Relaxed surfaces of TiHf3N4 (I4/mmm)

Miller indices refer to the conventional cell with roughly a = 4.4 Å, c = 8.9 Å. A slab's termination, or an adsorbate's site, needn't be the most stable one. Unless it was free, the lattice is the bulk crystal's, which may come from another functional.

A (001) slab (9 Hf, 12 N and 3 Ti atoms), relaxed in PBEsol with the first 8 atoms held:
24
Lattice="4.444 0 0 0 4.444 0 0 0 26.114" pbc="T T F"
N 2.222 2.222 11.939
N 0 0 11.972
Hf 2.222 0 11.955
Hf 0 2.222 11.955
Ti 0 0 14.175
N 2.222 0 14.175
N 0 2.222 14.175
Hf 2.222 2.222 14.175
N 0 0 7.447
N 2.222 2.222 7.449
Hf 2.222 0 7.637
Hf 0 2.222 7.637
N 2.222 0 9.727
N 0 2.222 9.727
Hf 0 0 9.766
Ti 2.222 2.222 9.77
N 0 0 16.429
Hf 2.222 0 16.371
Hf 0 2.222 16.371
N 2.222 2.222 16.385
Ti 2.222 2.222 18.417
Hf 0 0 18.547
N 2.222 0 18.656
N 0 2.222 18.656
